Relaxed structures: In0.5625Ga0.4375As/AlAs on In0.9375Al0.0625P(001)

Each layer is strained to the substrate's lattice, and an alloy is one quasirandom cell.

Bulk In0.5625Ga0.4375As, strained in its (001) plane (16 As, 7 Ga and 9 In atoms), relaxed in r2SCAN+rVV10:
32
Lattice="8.2859 0 0 0 8.2859 0 0 0 11.8651" pbc="T T T"
Ga 4.185 4.182 0.793
In 8.253 4.176 0.789
In 4.179 8.249 0.799
In 8.245 8.24 0.801
As 2.168 4.248 2.197
As 6.127 4.145 2.31
As 2.069 8.177 2.34
As 6.211 0.003 2.453
In 2.087 2.121 3.733
Ga 6.197 2.126 3.749
Ga 2.088 6.158 3.721
Ga 6.197 6.165 3.736
As 0 6.109 5.082
As 4.141 6.123 5.108
As 4.247 2.165 5.218
As 8.181 2.174 5.191
Ga 4.177 4.181 6.611
Ga 8.25 4.179 6.606
In 8.243 8.25 6.623
In 4.177 8.251 6.626
As 2.072 4.147 7.926
As 6.212 4.248 8.044
As 2.078 0.007 8.133
As 6.198 8.182 8.25
In 2.096 2.139 9.614
In 6.192 2.129 9.62
In 2.095 6.157 9.608
Ga 6.198 6.157 9.611
As 8.183 6.198 11.031
As 4.253 6.107 11.124
As 0.004 2.072 11.151
As 4.143 2.18 11.246

A superlattice of the two layers (24 Al, 48 As, 11 Ga and 13 In atoms), relaxed in r2SCAN:
96
Lattice="8.2859 0 0 0 8.2859 0 0 0 34.1986" pbc="T T T"
Ga 4.162 4.161 0.79
In 8.267 4.156 0.779
In 4.162 8.271 0.842
In 8.262 8.268 0.84
As 2.162 4.222 2.221
As 6.125 4.142 2.295
As 2.069 8.196 2.394
As 6.212 0.008 2.468
Ga 2.087 6.15 3.737
Ga 6.198 6.16 3.741
In 2.086 2.125 3.79
Ga 6.197 2.133 3.763
As 4.144 6.122 5.124
As 8.282 6.109 5.101
As 8.171 2.177 5.225
As 4.258 2.169 5.251
Ga 4.18 4.187 6.64
Ga 8.247 4.184 6.635
In 4.18 8.248 6.656
In 8.242 8.248 6.656
As 2.072 4.153 7.953
As 6.213 4.252 8.075
As 2.079 0.011 8.17
As 6.199 8.184 8.29
In 2.096 6.155 9.646
Ga 6.203 6.153 9.647
In 6.196 2.137 9.659
In 2.098 2.15 9.652
As 8.183 6.181 11.072
As 0.006 2.09 11.197
As 4.258 6.097 11.16
As 4.147 2.198 11.288
Ga 4.192 4.19 12.727
In 8.252 4.18 12.732
In 8.241 8.238 12.683
In 4.184 8.251 12.675
As 2.174 4.264 14.143
As 2.073 8.166 14.2
As 6.209 0 14.328
As 6.125 4.149 14.271
In 2.091 2.086 15.607
Ga 6.192 2.085 15.67
Ga 2.094 6.2 15.651
Ga 6.195 6.205 15.67
As 0.004 6.196 17.028
As 4.222 2.07 17.137
As 8.204 2.086 17.092
As 4.141 6.214 17.071
Al 8.27 4.155 18.437
Al 8.271 8.271 18.41
Al 4.156 4.156 18.453
Al 4.156 8.271 18.451
As 2.066 4.142 19.796
As 6.218 4.159 19.828
As 2.061 8.284 19.785
As 6.224 8.266 19.816
Al 2.067 2.069 21.164
Al 6.217 2.068 21.17
Al 2.066 6.214 21.166
Al 6.217 6.214 21.199
As 0.001 2.069 22.54
As 4.14 2.068 22.535
As 4.134 6.214 22.546
As 0.007 6.213 22.552
Al 0.002 0 23.912
Al 4.139 0 23.911
Al 0.002 4.139 23.912
Al 4.139 4.139 23.911
As 2.07 -0.001 25.28
As 2.068 4.14 25.283
As 6.215 4.141 25.279
As 6.214 8.284 25.276
Al 2.067 2.068 26.647
Al 6.217 2.068 26.646
Al 2.067 6.215 26.649
Al 6.217 6.215 26.648
As 0.001 2.063 28.022
As 4.141 2.069 28.004
As 0 6.22 28.027
As 4.142 6.213 28.009
Al 0.002 0.002 29.413
Al 4.14 0.002 29.372
Al 0.001 4.138 29.381
Al 4.14 4.138 29.37
As 2.075 4.139 30.746
As 6.209 4.133 30.733
As 2.095 0.002 30.771
As 6.19 0.007 30.759
Al 2.092 2.082 32.135
Al 6.194 2.082 32.13
Al 2.092 6.202 32.125
Al 6.195 6.201 32.096
As 8.284 2.053 33.437
As 8.271 6.229 33.403
As 4.145 2.154 33.535
As 4.161 6.133 33.501
